Relaxed point defects in BiGaTeO6 (P312)

Each is one defect in a periodic cell, named by the atoms that it adds and removes. Nearby atoms may have rearranged, and its site needn't be the most stable one. Unless it was free, the lattice is the bulk crystal's, which may come from another functional.

One interstitial Bi atom (Bi9Ga8O48Te8, charge +5), loosely relaxed in r2SCAN:
73
Lattice="0 0 10.0216 5.1629 8.9424 0 -5.1629 8.9424 0" pbc="T T T"
O -3.51 6.167 1.284
O 4.163 7.301 1.292
O -0.652 13.369 1.29
O -0.597 4.52 1.394
O -0.9 7.286 1.418
O 1.892 8.995 1.415
O -0.986 10.56 1.417
O 4.13 10.632 1.402
O -3.523 11.684 1.41
O 1.638 6.048 1.51
O -3.318 8.974 1.502
O 1.697 11.822 1.529
Te 0 14.905 2.099
Ga -0.001 2.98 2.416
Te -0.005 5.996 2.502
Ga -2.532 7.468 2.481
Ga 2.539 7.491 2.484
Te -2.546 10.419 2.505
Te 2.556 10.41 2.509
Ga -0.013 11.873 2.491
O -1.632 6.072 3.529
O 3.287 8.961 3.544
O -1.662 11.776 3.549
O 0.67 13.556 3.511
O -1.517 14.991 3.5
O 0.829 16.16 3.502
O 0.5 4.473 3.635
O 0.939 7.239 3.614
O -1.945 8.974 3.614
O 0.997 10.599 3.611
O -4.125 10.733 3.631
O 3.622 11.607 3.643
Bi -0.001 0.451 5.012
Bi -2.193 4.248 5.008
Bi 2.188 4.245 5.004
Bi 0 8.941 5.007
Bi -0.014 14.909 5.009
O -0.494 4.471 6.371
O -0.936 7.249 6.403
O 1.942 8.979 6.403
O -1.002 10.611 6.4
O 4.121 10.743 6.379
O -3.613 11.618 6.387
O 1.628 6.087 6.471
O -3.286 8.964 6.466
O 1.67 11.79 6.484
O -0.677 13.556 6.515
O 1.5 14.997 6.504
O -0.835 16.173 6.516
Te 0.007 5.994 7.506
Ga -2.544 7.487 7.522
Ga 2.526 7.469 7.533
Te -2.552 10.407 7.51
Te 2.549 10.42 7.513
Ga 0.01 11.871 7.532
Ga 0 2.979 7.6
Te -0.001 14.904 7.917
O -1.647 6.03 8.484
O 3.326 8.97 8.505
O -1.685 11.797 8.514
O 0.603 4.519 8.613
O 0.9 7.275 8.601
O -1.892 8.985 8.597
O -4.135 10.62 8.606
O 0.985 10.551 8.597
O 3.532 11.669 8.62
O 3.504 6.157 8.726
O -4.158 7.293 8.725
O 0.65 13.369 8.73
Bi 0 0.176 10.021
Bi -2.428 4.381 10.018
Bi 2.428 4.381 10.017
Bi -0.003 8.944 10.018

One interstitial Bi atom (Bi9Ga8O48Te8, charge +3), loosely relaxed in r2SCAN:
73
Lattice="0 0 10.0216 5.1629 8.9424 0 -5.1629 8.9424 0" pbc="T T T"
Bi -2.527 4.46 0.004
Bi 2.539 4.483 0.002
Bi 0.025 8.875 0.001
Bi 5.15 8.929 0.002
O -1.061 10.538 1.296
O 1.706 11.659 1.318
O -0.64 13.494 1.295
O -0.662 4.494 1.437
O 1.608 6.1 1.432
O -0.915 7.27 1.432
O 1.945 8.92 1.435
O -3.285 8.968 1.43
O 4.19 10.557 1.442
O -3.531 11.755 1.444
O 1.636 15.05 1.418
O -0.892 16.212 1.438
Ga -0.004 11.895 2.07
Te 0.012 5.955 2.443
Ga -0.02 2.932 2.514
Ga 2.646 7.433 2.509
Ga -2.603 7.475 2.484
Te -2.603 10.42 2.469
Te 2.599 10.39 2.487
Te 0.029 14.891 2.468
O 0.904 10.487 3.436
O -1.625 11.802 3.429
O 0.759 13.365 3.417
O 0.538 4.498 3.629
O -1.518 6.22 3.615
O 1.006 7.144 3.623
O -1.881 8.997 3.554
O 3.245 8.965 3.612
O -4.15 10.588 3.606
O 3.451 11.739 3.575
O -1.572 14.965 3.551
O 0.949 16.145 3.602
Bi 2.278 4.623 5.018
Bi -2.258 4.655 5.021
Bi -0.019 8.557 5.002
Bi -5.146 8.915 5.013
Bi 0.029 11.903 5.016
O -0.528 4.469 6.406
O 1.53 6.194 6.403
O -0.994 7.113 6.405
O -3.186 8.966 6.417
O 4.164 10.568 6.417
O -0.934 16.169 6.421
O 1.863 9.005 6.457
O -3.437 11.738 6.478
O 1.575 14.992 6.466
O -0.883 10.534 6.602
O 1.677 11.838 6.603
O -0.739 13.375 6.6
Ga 0.033 2.903 7.524
Ga -2.621 7.432 7.537
Ga 2.597 7.472 7.512
Te 2.608 10.416 7.544
Te 0.001 5.927 7.584
Te -2.569 10.388 7.558
Te -0.014 14.909 7.554
Ga 0.003 11.918 7.962
O 0.668 4.472 8.599
O -1.604 6.07 8.592
O 0.926 7.241 8.59
O -1.89 8.918 8.597
O 3.26 8.954 8.588
O -4.174 10.516 8.586
O 3.56 11.71 8.6
O -1.629 15.052 8.587
O 0.908 16.224 8.592
O 1.063 10.557 8.716
O -1.698 11.663 8.734
O 0.653 13.513 8.728

One interstitial Bi atom (Bi9Ga8O48Te8, charge +4, atomic moments summing to 0.9 μB), loosely relaxed in r2SCAN:
73
Lattice="0 0 10.0216 5.1629 8.9424 0 -5.1629 8.9424 0" pbc="T T T"
O -3.502 6.143 1.231
O 4.182 7.317 1.235
O -0.673 13.374 1.234
O -0.599 4.518 1.421
O -0.907 7.289 1.421
O 1.897 8.989 1.416
O -0.983 10.563 1.418
O 4.136 10.632 1.426
O -3.524 11.689 1.436
O 1.608 6.077 1.462
O -3.286 8.986 1.461
O 1.688 11.781 1.48
Te 0.001 14.904 2.068
Ga -0.001 2.982 2.443
Te 0 6.002 2.502
Ga -2.555 7.454 2.459
Ga 2.564 7.479 2.457
Te -2.545 10.413 2.504
Te 2.551 10.413 2.508
Ga -0.013 11.899 2.463
O 0.683 13.536 3.393
O -1.542 14.989 3.376
O 0.842 16.182 3.385
O -1.623 6.074 3.535
O 3.286 8.967 3.546
O 0.538 4.481 3.641
O 0.95 7.246 3.605
O -1.946 8.965 3.605
O 0.989 10.605 3.602
O -4.137 10.701 3.636
O 3.596 11.64 3.645
O -1.664 11.769 3.55
Bi 0.002 0.4 5.011
Bi -2.24 4.274 5.006
Bi 2.233 4.268 5.001
Bi -0.001 8.942 5.007
Bi -0.02 14.911 5.004
O -0.538 4.478 6.369
O -0.947 7.253 6.413
O 1.942 8.966 6.411
O -0.993 10.617 6.41
O 4.132 10.705 6.371
O -3.591 11.645 6.38
O 1.62 6.084 6.468
O -3.281 8.969 6.466
O 1.674 11.782 6.481
O -0.687 13.535 6.633
O 1.522 14.998 6.619
O -0.846 16.193 6.638
Te 0.002 5.997 7.506
Te -2.545 10.41 7.512
Te 2.548 10.411 7.512
Ga -0.002 2.978 7.571
Ga -2.568 7.474 7.552
Ga 2.549 7.452 7.558
Ga 0.013 11.899 7.557
Te 0 14.903 7.951
O -1.616 6.058 8.533
O 0.605 4.514 8.587
O 0.907 7.274 8.599
O -1.894 8.981 8.597
O 3.288 8.98 8.551
O -4.14 10.619 8.58
O 0.981 10.555 8.594
O 3.533 11.671 8.593
O -1.679 11.763 8.557
O 3.498 6.133 8.782
O -4.174 7.308 8.783
O 0.676 13.375 8.785
Bi -0.001 0.169 10.02
Bi -2.433 4.384 10.019
Bi 2.434 4.386 10.018
Bi -0.002 8.943 10.018

One interstitial Bi atom (Bi9Ga8O48Te8, charge +2, atomic moments summing to 0.9 μB), loosely relaxed in r2SCAN:
73
Lattice="0 0 10.0216 5.1629 8.9424 0 -5.1629 8.9424 0" pbc="T T T"
Bi -2.492 4.473 0.001
Bi 2.519 4.488 0.004
Bi 0.028 8.836 0.005
Bi 5.138 8.946 0.004
O -1.06 10.511 1.211
O 1.711 11.686 1.297
O -0.665 13.493 1.293
O -0.646 4.471 1.422
O 1.602 6.099 1.443
O -0.92 7.22 1.445
O -3.27 8.907 1.385
O 1.942 8.92 1.42
O 4.161 10.54 1.439
O -3.566 11.687 1.362
O 1.62 15.046 1.411
O -0.906 16.227 1.442
Ga -0.019 11.872 2.031
Te -2.607 10.374 2.396
Ga -0.021 2.908 2.494
Te 0.01 5.917 2.471
Ga -2.596 7.434 2.497
Ga 2.623 7.437 2.515
Te 2.566 10.398 2.487
Te 0.015 14.899 2.458
O -1.663 11.758 3.302
O 0.86 10.5 3.372
O 0.749 13.381 3.396
O -1.872 8.973 3.517
O -4.154 10.532 3.546
O 0.573 4.448 3.584
O -1.544 6.147 3.615
O 0.972 7.161 3.619
O 3.212 8.969 3.618
O 3.453 11.727 3.566
O -1.581 14.981 3.554
O 0.94 16.153 3.6
Bi 2.354 4.581 5.007
Bi 0.008 8.645 4.981
Bi -0.129 12.027 5.013
Bi 0.006 17.865 5.013
Bi -2.322 4.588 5.052
O -0.564 4.478 6.416
O 1.586 6.184 6.444
O -0.944 7.165 6.4
O -3.186 8.967 6.41
O 4.148 10.584 6.425
O 1.875 9.004 6.477
O -3.453 11.734 6.466
O 1.599 14.997 6.501
O -0.886 16.202 6.482
O -0.876 10.543 6.608
O 1.656 11.859 6.692
O -0.715 13.441 6.72
Ga 0.026 2.914 7.521
Ga -2.581 7.447 7.523
Ga 2.616 7.476 7.534
Te -2.564 10.398 7.546
Te 0.031 5.939 7.555
Te 2.592 10.429 7.564
Te 0.024 14.941 7.632
Ga 0.031 11.932 7.996
O -1.589 2.758 8.633
O 0.669 4.472 8.588
O -1.569 6.094 8.575
O 0.951 7.23 8.603
O -4.192 7.305 8.635
O -1.882 8.935 8.59
O 3.26 8.972 8.605
O -4.173 10.516 8.573
O -1.7 11.689 8.72
O -1.589 15.109 8.666
O 1.05 10.534 8.759
O 0.677 13.526 8.805

One interstitial Te atom (Bi8Ga8O48Te9, charge +6), relaxed in r2SCAN:
73
Lattice="0 0 10.0216 5.1629 8.9424 0 -5.1629 8.9424 0" pbc="T T T"
Bi -2.53 4.475 0.003
Bi 2.54 4.494 0.008
Bi -0.014 17.855 0.003
O -0.671 4.484 1.375
O 1.616 6.102 1.379
O -0.927 7.28 1.372
O -3.286 8.962 1.445
O -1.056 10.554 1.442
O 4.204 10.552 1.449
O 1.702 11.66 1.448
O -0.624 13.481 1.453
O -0.909 16.21 1.465
O 1.836 8.98 1.563
O -3.42 11.823 1.576
O 1.625 14.94 1.554
Ga 0.007 11.889 2.155
Te 0.003 5.956 2.388
Ga 0 2.952 2.505
Ga 2.616 7.441 2.523
Ga -2.604 7.453 2.495
Te -2.618 10.368 2.532
Te 2.655 10.406 2.541
Te -0.014 14.929 2.547
O 0.476 4.507 3.592
O -1.496 6.262 3.576
O 1.016 7.1 3.587
O -1.895 8.975 3.596
O -4.143 10.604 3.647
O 3.492 11.74 3.601
O -1.597 14.989 3.604
O 3.223 8.972 3.658
O 0.948 16.138 3.657
O 0.814 10.627 3.756
O -1.485 11.842 3.77
O 0.718 13.242 3.768
Bi -2.177 4.682 5.014
Bi 2.196 4.657 5.014
Bi -0.011 8.477 5.012
Bi -5.148 8.925 5.014
Te 0.02 11.906 5.016
O 1.544 11.852 6.241
O -0.78 10.645 6.279
O -0.683 13.236 6.27
O -0.462 4.48 6.439
O 1.508 6.243 6.434
O -1.004 7.072 6.442
O -3.175 8.96 6.376
O 1.886 8.972 6.412
O 4.152 10.592 6.37
O -3.475 11.728 6.442
O 1.605 15.003 6.427
O -0.921 16.165 6.379
Ga 0.008 2.927 7.527
Ga -2.59 7.432 7.529
Ga 2.605 7.452 7.506
Te -2.637 10.393 7.504
Te 2.617 10.37 7.473
Te 0.033 14.941 7.486
Te 0.014 5.931 7.636
Ga -0.014 11.908 7.878
O -1.623 14.928 8.447
O -1.803 8.972 8.481
O 3.441 11.791 8.46
O -1.601 6.074 8.646
O 0.944 7.256 8.646
O 3.264 8.957 8.568
O -4.199 10.515 8.576
O 1.055 10.565 8.564
O -1.697 11.652 8.599
O 0.639 13.489 8.581
O 0.928 16.21 8.58
O 0.687 4.463 8.656
Bi 0.024 8.865 10.02

One interstitial Te atom (Bi8Ga8O48Te9, charge +4), loosely relaxed in r2SCAN:
73
Lattice="0 0 10.0216 5.1629 8.9424 0 -5.1629 8.9424 0" pbc="T T T"
O -1.055 10.563 1.346
O -0.654 13.514 1.343
O -0.656 4.501 1.41
O 1.601 6.135 1.406
O -0.938 7.279 1.413
O -3.282 8.981 1.44
O 4.188 10.574 1.441
O 1.704 11.703 1.356
O -0.905 16.241 1.444
O 1.884 8.981 1.478
O -3.482 11.79 1.494
O 1.617 15.019 1.476
Ga -0.005 11.923 2.084
Te 0.003 5.969 2.42
Ga -0.007 2.952 2.505
Ga -2.613 7.476 2.496
Ga 2.619 7.471 2.501
Te -2.599 10.415 2.501
Te 2.607 10.433 2.504
Te -0.006 14.924 2.497
O 0.891 10.602 3.539
O -1.57 11.797 3.55
O 0.682 13.347 3.54
O 0.529 4.519 3.609
O -1.52 6.233 3.602
O 0.996 7.151 3.608
O -1.884 8.995 3.57
O 3.218 8.999 3.621
O -4.146 10.605 3.618
O 3.473 11.766 3.576
O -1.603 15.008 3.56
O 0.934 16.158 3.622
Bi -2.248 4.675 5.014
Bi 2.246 4.668 5.01
Bi -0.005 8.555 5.005
Bi -5.159 8.942 5.009
Te 0.005 11.923 4.997
O -0.534 4.509 6.413
O 1.516 6.228 6.409
O -0.991 7.147 6.417
O -3.201 9.002 6.396
O 1.875 8.996 6.441
O 4.146 10.603 6.395
O 1.597 15.027 6.446
O -0.929 16.178 6.401
O -0.891 10.625 6.471
O -3.472 11.775 6.457
O 1.597 11.814 6.475
O -0.675 13.355 6.467
Ga 0.005 2.941 7.518
Ga -2.617 7.472 7.522
Ga 2.606 7.477 7.513
Te -2.596 10.434 7.517
Te 2.595 10.417 7.51
Te 0.009 14.93 7.516
Te -0.003 5.96 7.599
Ga 0.002 11.932 7.92
O -1.868 8.98 8.54
O 3.494 11.764 8.54
O -1.623 15.01 8.526
O 0.653 4.493 8.612
O -1.607 6.121 8.607
O 0.94 7.263 8.609
O 3.265 8.977 8.575
O -4.186 10.554 8.573
O 0.91 16.238 8.578
O 1.044 10.563 8.658
O -1.698 11.7 8.671
O 0.657 13.519 8.667
Bi -2.526 4.498 10.02
Bi 2.526 4.506 10.018
Bi 0.007 8.885 10.017
Bi 5.156 8.949 10.018

One interstitial Te atom (Bi8Ga8O48Te9, charge +5, atomic moments summing to 0.9 μB), loosely relaxed in r2SCAN:
73
Lattice="0 0 10.0216 5.1629 8.9424 0 -5.1629 8.9424 0" pbc="T T T"
Bi -2.528 4.473 0.004
Bi 2.54 4.489 0.006
Bi 0.02 8.867 0
Bi -0.006 17.862 0.003
O -0.663 4.484 1.396
O 1.611 6.107 1.397
O -0.93 7.271 1.396
O -1.051 10.548 1.393
O 1.705 11.668 1.404
O -0.631 13.484 1.397
O -3.283 8.966 1.451
O 1.862 8.969 1.53
O 4.198 10.55 1.453
O -3.446 11.801 1.542
O 1.626 14.966 1.523
O -0.903 16.212 1.461
Ga 0.005 11.894 2.117
Te 0.005 5.954 2.401
Ga -0.002 2.941 2.508
Ga 2.623 7.444 2.517
Ga -2.608 7.458 2.499
Te -2.599 10.387 2.525
Te 2.63 10.41 2.532
Te -0.007 14.909 2.53
O 0.499 4.505 3.608
O -1.503 6.242 3.595
O 1.009 7.113 3.604
O -1.885 8.974 3.586
O 3.227 8.974 3.643
O -4.139 10.597 3.636
O 0.874 10.605 3.642
O 3.485 11.744 3.593
O -1.526 11.79 3.647
O 0.692 13.29 3.649
O -1.599 14.982 3.585
O 0.941 16.137 3.642
Bi -2.2 4.672 5.015
Bi 2.216 4.652 5.014
Bi -0.01 8.497 5.011
Bi -5.148 8.923 5.014
Te 0.018 11.902 5.015
O -0.487 4.482 6.423
O 1.513 6.226 6.42
O -0.996 7.091 6.428
O -3.181 8.969 6.389
O 1.879 8.974 6.43
O -0.85 10.63 6.395
O 4.151 10.585 6.384
O 1.571 11.808 6.371
O -0.666 13.292 6.378
O 1.605 15.002 6.438
O -0.921 16.16 6.39
O -3.467 11.741 6.452
Ga 0.014 2.92 7.523
Ga -2.601 7.44 7.53
Ga 2.608 7.455 7.51
Te -2.605 10.404 7.508
Te 2.606 10.385 7.49
Te 0.023 14.919 7.496
Te 0.01 5.931 7.624
Ga -0.005 11.909 7.913
O -1.827 8.964 8.51
O 3.47 11.77 8.495
O -1.622 14.956 8.482
O 0.676 4.465 8.635
O -1.601 6.081 8.627
O 0.943 7.248 8.627
O 3.269 8.958 8.57
O -4.186 10.519 8.571
O 1.055 10.557 8.618
O -1.694 11.664 8.644
O 0.648 13.493 8.629
O 0.919 16.212 8.576

One interstitial Te atom (Bi8Ga8O48Te9, charge +3, atomic moments summing to 0.8 μB), loosely relaxed in r2SCAN:
73
Lattice="0 0 10.0216 5.1629 8.9424 0 -5.1629 8.9424 0" pbc="T T T"
Bi -2.484 4.507 0.004
O -1.066 10.516 1.232
O 1.718 11.733 1.311
O -0.626 4.472 1.414
O 1.583 6.123 1.428
O -0.956 7.228 1.435
O -3.284 8.896 1.391
O 1.92 8.96 1.415
O 4.168 10.56 1.438
O -3.519 11.709 1.4
O -0.679 13.476 1.358
O -0.913 16.223 1.44
O 1.601 14.981 1.493
Ga -0.005 11.853 2.049
Te -2.606 10.35 2.406
Ga -0.003 2.917 2.488
Te -0.014 5.939 2.454
Ga -2.618 7.418 2.524
Ga 2.601 7.466 2.491
Te 2.572 10.427 2.485
Te -0.026 14.904 2.496
O 0.872 10.558 3.395
O -1.607 11.718 3.375
O -1.88 8.962 3.52
O 0.569 4.472 3.584
O -1.558 6.123 3.613
O 0.961 7.161 3.618
O 3.191 8.989 3.609
O -4.142 10.547 3.555
O 3.472 11.746 3.566
O 0.633 13.365 3.558
O -1.627 15.012 3.562
O 0.908 16.156 3.621
Bi -2.334 4.552 5.048
Bi 2.242 4.67 5.008
Bi 0.056 8.691 4.969
Bi 5.155 8.95 5.008
Te -0.317 12.11 5.006
O -0.558 4.534 6.402
O 1.576 6.219 6.431
O -0.916 7.235 6.405
O -3.211 9.025 6.396
O 4.138 10.633 6.407
O 1.891 9.01 6.451
O -0.93 10.66 6.459
O -3.486 11.792 6.455
O 1.626 15.039 6.495
O -0.876 16.204 6.463
O 1.621 11.855 6.621
O -0.625 13.424 6.638
Ga 0 2.961 7.527
Ga -2.568 7.505 7.493
Ga 2.637 7.491 7.528
Te 2.583 10.449 7.532
Te -2.591 10.46 7.52
Te 0.016 5.989 7.564
Te 0.062 14.971 7.61
Ga 0.059 11.967 7.965
O -1.844 9.012 8.522
O 0.656 4.514 8.588
O -1.571 6.162 8.583
O -4.18 7.341 8.626
O 0.981 7.252 8.603
O 3.269 9 8.578
O -4.177 10.568 8.577
O 3.53 11.745 8.604
O -1.572 15.082 8.616
O 1.026 10.535 8.705
O -1.683 11.74 8.658
O 0.69 13.553 8.782
Bi 2.52 4.51 10.019
Bi 0.021 8.844 10.013
Bi 5.135 8.961 10.019

O in place of one Ga atom (Bi8Ga7O49Te8, charge +1), loosely relaxed in r2SCAN:
72
Lattice="0 0 10.0216 5.1629 8.9424 0 -5.1629 8.9424 0" pbc="T T T"
Bi 5.113 8.942 0.012
O 1.528 2.831 1.343
O -0.228 4.339 1.338
O 4.052 10.492 1.251
O 1.548 11.752 1.332
O -0.883 7.062 1.425
O -3.297 8.939 1.427
O 1.864 8.993 1.421
O -1.168 10.635 1.375
O -0.74 13.492 1.438
O 1.569 15.004 1.414
O -0.898 16.253 1.443
O 1.675 6.152 1.541
O 0.238 3.182 1.931
Te 2.556 10.505 2.447
Ga -0.093 11.921 2.449
Ga -2.548 7.351 2.469
Ga 2.619 7.547 2.537
Te -0.012 14.914 2.528
Te -2.636 10.339 2.588
Te 0.125 5.983 2.676
O -1.812 8.874 3.503
O 0.91 10.582 3.494
O 3.346 11.853 3.487
O -1.584 5.992 3.568
O 0.924 7.424 3.628
O 3.25 9.08 3.557
O -1.727 11.713 3.571
O 0.614 13.426 3.575
O -1.579 15.128 3.619
O 0.978 16.18 3.582
O -4.12 10.421 3.683
O 0.782 4.707 3.841
Bi 2.574 13.32 4.942
Bi 0.002 0.023 4.964
Bi 0.011 9.032 5.023
Bi -2.562 13.421 5.03
O -0.885 7.329 6.444
O -3.256 9.012 6.441
O 1.907 8.961 6.43
O 4.153 10.606 6.426
O 1.618 11.708 6.449
O 1.629 2.836 6.481
O -0.719 4.527 6.452
O -3.531 6.121 6.474
O 1.603 6.093 6.467
O -1.023 10.633 6.47
O -0.612 13.45 6.542
O -0.918 16.185 6.477
Ga -0.038 3.001 7.511
Te -0.019 5.978 7.507
Ga 2.589 7.439 7.5
Ga -2.56 7.5 7.498
Te 2.571 10.418 7.503
Te -2.615 10.462 7.542
Te 0.05 14.926 7.528
Ga -0.008 11.91 7.569
O 0.936 1.635 8.608
O 0.651 4.526 8.585
O -1.604 6.145 8.587
O 0.944 7.26 8.615
O -1.921 9.015 8.601
O 3.264 8.964 8.57
O 0.967 10.52 8.597
O -1.688 11.786 8.628
O 3.45 11.752 8.579
O -1.554 15.064 8.637
O 0.941 16.24 8.617
O 0.733 13.451 8.672
Bi 2.608 4.617 9.955
Bi -0.007 8.903 10.011
Bi 2.525 13.39 9.973

O in place of one Ga atom (Bi8Ga7O49Te8, charge -1), loosely relaxed in r2SCAN:
72
Lattice="0 0 10.0216 5.1629 8.9424 0 -5.1629 8.9424 0" pbc="T T T"
Bi -0.11 8.86 0.019
Bi 2.534 4.418 0.091
O 3.949 10.388 0.962
O 1.622 11.775 1.263
O 1.741 8.894 1.373
O -3.182 8.953 1.418
O -3.308 11.725 1.353
O -0.683 13.45 1.435
O 1.571 15.055 1.427
O -0.953 16.195 1.407
O -0.919 7.089 1.513
O -0.9 10.518 1.457
O 1.564 6.023 1.623
O -0.725 4.424 1.722
Te 2.593 10.395 2.215
O -0.425 3.229 2.474
Ga -2.57 7.442 2.536
Ga 2.571 7.46 2.503
Te -2.573 10.439 2.503
Ga 0.029 11.927 2.469
Te -0.014 14.92 2.503
Te 0.033 5.983 2.784
O -1.582 2.884 3.267
O 3.316 9.05 3.381
O -1.808 8.948 3.546
O 1.163 10.68 3.49
O 0.919 7.458 3.636
O -1.582 11.703 3.589
O 0.678 13.482 3.572
O -1.592 15.081 3.595
O 0.915 16.243 3.568
O -1.646 6.137 3.737
O -4.053 10.451 3.655
O 0.703 4.795 4.029
Bi 0.03 0.091 4.904
Bi 0.023 9.088 4.985
Bi -2.545 13.386 5.009
Bi 2.549 13.423 5.084
O -3.488 6.056 6.393
O -0.832 7.381 6.441
O 1.964 8.924 6.404
O -3.287 9.015 6.401
O 4.114 10.683 6.384
O 1.57 11.662 6.445
O -0.854 16.163 6.413
O 1.59 2.865 6.461
O -0.75 4.599 6.488
O 1.648 6.062 6.487
O -1.078 10.637 6.452
O -0.572 13.41 6.479
Ga -2.544 7.506 7.438
Ga -0.084 3.039 7.517
Te 0.042 6.017 7.531
Ga 2.666 7.414 7.508
Te 2.56 10.388 7.495
Te -2.662 10.483 7.513
Te 0.038 14.885 7.502
Ga -0.029 11.872 7.578
O -4.142 7.196 8.533
O 3.332 8.97 8.528
O 3.393 11.78 8.542
O 0.897 1.666 8.567
O 0.574 4.524 8.637
O -1.557 6.233 8.579
O 1.01 7.265 8.62
O -2.007 9.033 8.573
O 0.943 10.456 8.583
O -1.703 11.758 8.623
O 0.747 13.412 8.618
O -1.508 15.034 8.6
Bi 2.546 13.454 9.931
Bi -5.115 8.915 10.011

O in place of one Ga atom (Bi8Ga7O49Te8, charge -3), loosely relaxed in r2SCAN:
72
Lattice="0 0 10.0216 5.1629 8.9424 0 -5.1629 8.9424 0" pbc="T T T"
Bi 2.56 13.287 0.008
Bi 2.541 4.439 0.082
Bi 5.146 8.944 0.071
Bi 0.049 8.982 0.122
O -0.792 3.657 1.043
O -0.572 5.129 1
O -3.331 11.748 1.345
O 4.104 10.313 1.385
O 1.633 11.672 1.438
O -3.522 6.113 1.491
O 1.704 6.172 1.535
O 1.863 8.943 1.546
O -3.273 8.978 1.462
O -0.962 10.52 1.495
O -0.625 13.439 1.454
O -0.868 16.21 1.502
O -0.796 7.478 1.607
Ga -2.546 7.483 2.534
Te 2.658 10.444 2.544
Te -2.655 10.483 2.528
Ga 0.01 11.872 2.535
Te 0.052 14.88 2.549
Te 0.094 6.018 2.597
Ga 2.652 7.477 2.6
O 0.686 4.588 3.605
O -1.572 6.098 3.565
O -1.915 9.001 3.609
O 0.976 10.525 3.594
O -1.636 11.75 3.606
O 0.719 13.41 3.597
O -1.543 15.008 3.629
O 0.958 16.194 3.633
O 0.994 7.308 3.71
O 3.285 8.974 3.657
O -4.11 10.534 3.692
O 3.399 11.715 3.681
Bi -2.506 4.389 4.957
Bi 2.48 4.426 4.964
Bi -5.085 9.019 4.965
Bi -0.027 8.974 4.988
O -0.612 4.487 6.424
O 1.597 6.115 6.444
O 1.888 8.965 6.436
O 4.159 10.579 6.433
O 1.631 11.722 6.397
O -0.72 13.455 6.402
O 1.569 15.041 6.417
O -0.918 7.257 6.454
O -3.219 8.953 6.468
O -1.009 10.58 6.465
O -3.51 11.69 6.464
O -0.93 16.235 6.451
Ga -0.001 2.963 7.525
Te 0.014 5.952 7.525
Ga -2.591 7.402 7.53
Ga 2.586 7.443 7.527
Te 2.552 10.422 7.487
Ga -0.037 11.941 7.485
Te -0.019 14.901 7.487
Te -2.584 10.398 7.564
O 3.47 11.743 8.535
O 0.602 13.421 8.54
O 0.703 4.479 8.564
O -1.598 6.04 8.557
O 0.93 7.237 8.62
O -1.922 8.95 8.634
O 3.211 8.993 8.595
O -4.203 10.551 8.598
O 0.979 10.611 8.57
O -1.677 11.722 8.621
O -1.591 15.06 8.59
O 0.939 16.147 8.598

O in place of one Ga atom (Bi8Ga7O49Te8, charge -5), loosely relaxed in r2SCAN:
72
Lattice="0 0 10.0216 5.1629 8.9424 0 -5.1629 8.9424 0" pbc="T T T"
Bi 0.084 8.997 0.096
Bi 2.38 13.319 0.072
Bi -2.383 13.48 0.126
Bi -0.039 17.668 0.124
O -0.81 5.152 1.036
O -0.994 3.681 1.158
O 1.717 11.433 1.34
O -3.577 6.365 1.439
O -3.264 9.191 1.437
O 4.216 10.184 1.419
O -0.921 10.572 1.426
O -3.24 11.976 1.413
O -0.374 13.336 1.36
O 1.512 6.098 1.518
O -0.882 7.534 1.529
O 1.909 8.802 1.49
O -1.05 16.031 1.467
Ga -2.612 7.669 2.517
Te 2.71 10.256 2.516
Te -2.551 10.633 2.509
Ga 0.173 11.828 2.504
Te -0.087 6.072 2.574
Ga 2.555 7.307 2.626
Te 0.102 14.872 2.664
O -1.731 6.232 3.54
O 1.016 10.357 3.527
O 1.216 13.11 3.467
O -4.172 7.71 3.623
O 3.29 8.788 3.628
O -1.812 9.137 3.554
O -1.467 11.844 3.569
O 0.337 4.639 3.67
O 3.141 5.907 3.73
O 0.816 7.362 3.661
O -3.919 10.789 3.765
O 3.52 11.377 3.768
Bi -2.319 4.227 4.849
Bi 0.124 0.269 4.897
Bi 2.257 4.394 4.891
Bi -0.046 8.991 5.003
O -0.786 13.473 6.305
O 1.611 14.971 6.289
O -0.871 16.311 6.346
O 1.913 9.01 6.447
O 1.611 11.729 6.371
O 1.631 6.117 6.475
O -0.863 7.209 6.476
O -3.205 8.924 6.483
O -1.074 10.585 6.49
O -0.488 4.449 6.555
O 4.144 10.672 6.57
O -3.582 11.613 6.627
Te 0.004 14.913 7.328
Ga -0.097 11.962 7.409
Ga -2.548 7.339 7.456
Ga 2.631 7.495 7.464
Te 2.534 10.483 7.529
Te 0.07 5.924 7.603
Te -2.622 10.355 7.647
Ga 0.006 2.96 7.752
O 0.568 13.433 8.432
O 0.927 10.643 8.545
O -1.52 15.144 8.49
O 0.991 16.097 8.477
O -1.59 6.016 8.574
O 0.97 7.267 8.63
O -1.889 8.903 8.647
O 3.197 9.028 8.626
O 3.391 11.813 8.641
O 0.77 4.505 8.725
O -1.684 11.715 8.663
O -4.218 10.459 8.753
